Relaxed point defects in Ag2CdSnSe3S (Cm)

Each is one defect in a periodic cell, named by the atoms that it adds and removes. Nearby atoms may have rearranged, and its site needn't be the most stable one. Unless it was free, the lattice is the bulk crystal's, which may come from another functional.

One Cd vacancy (Ag12Cd5S6Se18Sn6), loosely relaxed in r2SCAN+rVV10:
47
Lattice="4.1094 8.3996 -6.1159 4.1803 8.3996 6.1154 8.2898 -8.3996 -0.0004" pbc="T T T"
S 8.211 4.298 -4.391
S 4.131 8.333 -4.383
Se 7.856 8.859 -3.998
Sn 10.392 0.014 -3.158
Cd 10.435 4.334 -3.088
Sn 6.15 4.189 -3.027
Sn 10.325 8.623 -2.941
Se 6.64 10.005 -2.291
Se 6.164 6.395 -1.875
Se 6.16 -2.178 -1.564
Se 10.156 -1.988 -1.575
Se 10.411 2.099 -1.63
Se 14.443 6.035 -1.59
Se 2.025 2.063 -1.542
Se 6.158 2.069 -1.548
Se 10.285 6.496 -1.532
Se 10.52 10.658 -1.444
Ag 3.974 -2.771 -0.305
Ag 4.141 6.174 -0.346
Ag 8.023 6.417 -0.09
Ag 8.242 10.338 -0.127
Ag 8.314 2.016 -0.024
Ag 8.243 -6.636 0.116
Ag 4.12 2.209 0.118
Ag 12.368 6.257 0.055
Ag 8.163 -1.949 0.178
Ag 12.659 10.805 0.161
Ag 8.068 14.872 0.165
Ag 11.96 2.104 0.427
Se 8.425 -4.268 1.398
Se 8.387 4.249 1.405
S 4.165 4.37 1.402
Se 4.212 8.236 1.443
Se 12.488 8.486 1.44
Se 8.351 12.515 1.415
S 8.153 8.381 1.505
S 8.09 0.08 1.604
S 12.364 4.245 1.556
Sn 2.25 4.096 2.853
Cd 6.218 4.308 2.949
Cd 10.288 8.368 2.932
Cd 10.303 -0.136 2.986
Sn 10.388 4.175 3.004
Cd 14.516 4.226 3.01
Sn 6.239 8.443 3.014
Se 10.444 2.088 4.49
Se 6.054 6.423 4.574
